Relaxed structures: Cu3Au(111) on ZrO2(001) (baddeleyite structure)

The metal film is strained to fit the substrate, and the learned potential PET-MAD placed it. DFT then relaxed the substrate's upper half and the film's two nearest planes, with the rest of the film rigid.

The substrate's slab alone (80 O and 40 Zr atoms), relaxed in r2SCAN+rVV10:
120
Lattice="5.1307 0 0 0 26.1619 0 0 0 29.6282" pbc="T T F"
O 1.502 1.522 5.5
O 1.502 6.755 5.5
O 1.502 11.987 5.5
O 1.502 17.219 5.5
O 1.502 22.452 5.5
O 3.831 4.196 5.853
O 3.831 9.428 5.853
O 3.831 14.66 5.853
O 3.831 19.893 5.853
O 3.831 25.125 5.853
Zr 0.28 0.241 6.418
Zr 0.28 5.473 6.418
Zr 0.28 10.706 6.418
Zr 0.28 15.938 6.418
Zr 0.28 21.171 6.418
Zr 2.656 2.785 6.655
Zr 2.656 8.018 6.655
Zr 2.656 13.25 6.655
Zr 2.656 18.483 6.655
Zr 2.656 23.715 6.655
O 4.166 1.551 7.164
O 4.166 6.784 7.164
O 4.166 12.016 7.164
O 4.166 17.248 7.164
O 4.166 22.481 7.164
O 1.073 3.913 7.59
O 1.073 9.145 7.59
O 1.073 14.378 7.59
O 1.073 19.61 7.59
O 1.073 24.842 7.59
O 1.43 1.223 8.071
O 1.43 6.456 8.071
O 1.43 11.688 8.071
O 1.43 16.92 8.071
O 1.43 22.153 8.071
O 3.413 3.55 8.598
O 3.413 8.783 8.598
O 3.413 14.015 8.598
O 3.413 19.247 8.598
O 3.413 24.48 8.598
Zr 5.085 2.394 9.004
Zr 5.085 7.626 9.004
Zr 5.085 12.858 9.004
Zr 5.085 18.091 9.004
Zr 5.085 23.323 9.004
Zr 2.214 4.996 9.369
Zr 2.214 10.229 9.369
Zr 2.214 15.461 9.369
Zr 2.214 20.693 9.369
Zr 2.214 25.926 9.369
O 3.872 0.945 9.763
O 3.872 6.177 9.763
O 3.872 11.41 9.763
O 3.872 16.642 9.763
O 3.872 21.874 9.763
O 0.624 3.881 10.402
O 0.624 9.114 10.402
O 0.624 14.346 10.402
O 0.624 19.578 10.402
O 0.624 24.811 10.402
O 1.077 1.329 10.714
O 1.077 6.562 10.714
O 1.077 11.794 10.714
O 1.077 17.026 10.714
O 1.077 22.259 10.714
O 3.002 4.274 11.239
O 3.002 9.506 11.239
O 3.002 14.738 11.239
O 3.002 19.971 11.239
O 3.002 25.203 11.239
Zr 4.639 0.237 11.675
Zr 4.639 5.469 11.675
Zr 4.639 10.702 11.675
Zr 4.639 15.934 11.675
Zr 4.639 21.166 11.675
Zr 1.778 2.849 12.033
Zr 1.778 8.081 12.033
Zr 1.778 13.313 12.033
Zr 1.778 18.546 12.033
Zr 1.778 23.778 12.033
O 3.437 1.673 12.448
O 3.437 6.905 12.448
O 3.437 12.138 12.448
O 3.437 17.37 12.448
O 3.437 22.603 12.448
O 0.306 4.016 12.957
O 0.306 9.249 12.957
O 0.306 14.481 12.957
O 0.306 19.713 12.957
O 0.306 24.946 12.957
O 0.647 1.329 13.477
O 0.647 6.562 13.477
O 0.647 11.794 13.477
O 0.647 17.027 13.477
O 0.647 22.259 13.477
O 2.706 3.705 13.861
O 2.706 8.937 13.861
O 2.706 14.17 13.861
O 2.706 19.402 13.861
O 2.706 24.634 13.861
Zr 4.199 2.454 14.391
Zr 4.199 7.686 14.391
Zr 4.199 12.918 14.391
Zr 4.199 18.151 14.391
Zr 4.199 23.383 14.391
Zr 1.453 5.004 14.625
Zr 1.453 10.237 14.625
Zr 1.453 15.469 14.625
Zr 1.453 20.701 14.625
Zr 1.453 25.934 14.625
O 3.021 1.054 15.202
O 3.021 6.287 15.202
O 3.021 11.519 15.202
O 3.021 16.751 15.202
O 3.021 21.984 15.202
O 0.226 3.723 15.535
O 0.226 8.956 15.535
O 0.226 14.188 15.535
O 0.226 19.421 15.535
O 0.226 24.653 15.535

The strained film alone (24 Au and 72 Cu atoms), relaxed in r2SCAN+rVV10:
96
Lattice="5.1307 0 0 0 26.1619 0 0 0 29.6282" pbc="T T F"
Au 1.861 3.958 17.603
Au 4.426 8.318 17.603
Au 1.861 12.678 17.603
Au 4.426 17.039 17.603
Au 1.861 21.399 17.603
Au 4.426 25.759 17.603
Cu 0.554 1.791 17.71
Cu 3.168 1.792 17.71
Cu 4.426 3.938 17.711
Cu 0.603 6.152 17.71
Cu 3.119 6.151 17.71
Cu 1.861 8.299 17.711
Cu 0.554 10.512 17.71
Cu 3.168 10.512 17.71
Cu 4.426 12.659 17.711
Cu 0.603 14.873 17.71
Cu 3.119 14.872 17.71
Cu 1.861 17.019 17.711
Cu 0.554 19.232 17.71
Cu 3.168 19.233 17.71
Cu 4.426 21.38 17.711
Cu 0.603 23.593 17.71
Cu 3.119 23.593 17.71
Cu 1.861 25.74 17.711
Au 1.861 1.065 19.898
Cu 4.427 1.059 19.873
Cu 0.583 3.247 19.869
Cu 3.14 3.247 19.87
Cu 1.861 5.42 19.873
Au 4.427 5.425 19.898
Cu 0.575 7.607 19.87
Cu 3.148 7.607 19.869
Au 1.861 9.785 19.898
Cu 4.427 9.78 19.873
Cu 0.583 11.967 19.869
Cu 3.14 11.967 19.87
Cu 1.861 14.14 19.873
Au 4.427 14.146 19.898
Cu 0.575 16.328 19.87
Cu 3.148 16.328 19.869
Au 1.861 18.506 19.898
Cu 4.427 18.5 19.873
Cu 0.583 20.688 19.869
Cu 3.14 20.688 19.87
Cu 1.861 22.861 19.873
Au 4.427 22.866 19.898
Cu 0.575 25.048 19.87
Cu 3.148 25.048 19.869
Cu 0.581 0.358 22.07
Cu 3.146 0.358 22.07
Cu 1.863 2.538 22.07
Au 4.429 2.538 22.07
Cu 0.581 4.718 22.07
Cu 3.146 4.718 22.07
Au 1.863 6.898 22.07
Cu 4.429 6.898 22.07
Cu 0.581 9.079 22.07
Cu 3.146 9.079 22.07
Cu 1.863 11.259 22.07
Au 4.429 11.259 22.07
Cu 0.581 13.439 22.07
Cu 3.146 13.439 22.07
Au 1.863 15.619 22.07
Cu 4.429 15.619 22.07
Cu 0.581 17.799 22.07
Cu 3.146 17.799 22.07
Cu 1.863 19.979 22.07
Au 4.429 19.979 22.07
Cu 0.581 22.16 22.07
Cu 3.146 22.16 22.07
Au 1.863 24.34 22.07
Cu 4.429 24.34 22.07
Cu 0.581 1.811 24.216
Cu 3.146 1.811 24.216
Au 1.863 3.992 24.216
Cu 4.429 3.992 24.216
Cu 0.581 6.172 24.216
Cu 3.146 6.172 24.216
Cu 1.863 8.352 24.216
Au 4.429 8.352 24.216
Cu 0.581 10.532 24.216
Cu 3.146 10.532 24.216
Au 1.863 12.712 24.216
Cu 4.429 12.712 24.216
Cu 0.581 14.892 24.216
Cu 3.146 14.892 24.216
Cu 1.863 17.073 24.216
Au 4.429 17.073 24.216
Cu 0.581 19.253 24.216
Cu 3.146 19.253 24.216
Au 1.863 21.433 24.216
Cu 4.429 21.433 24.216
Cu 0.581 23.613 24.216
Cu 3.146 23.613 24.216
Cu 1.863 25.793 24.216
Au 4.429 25.793 24.216
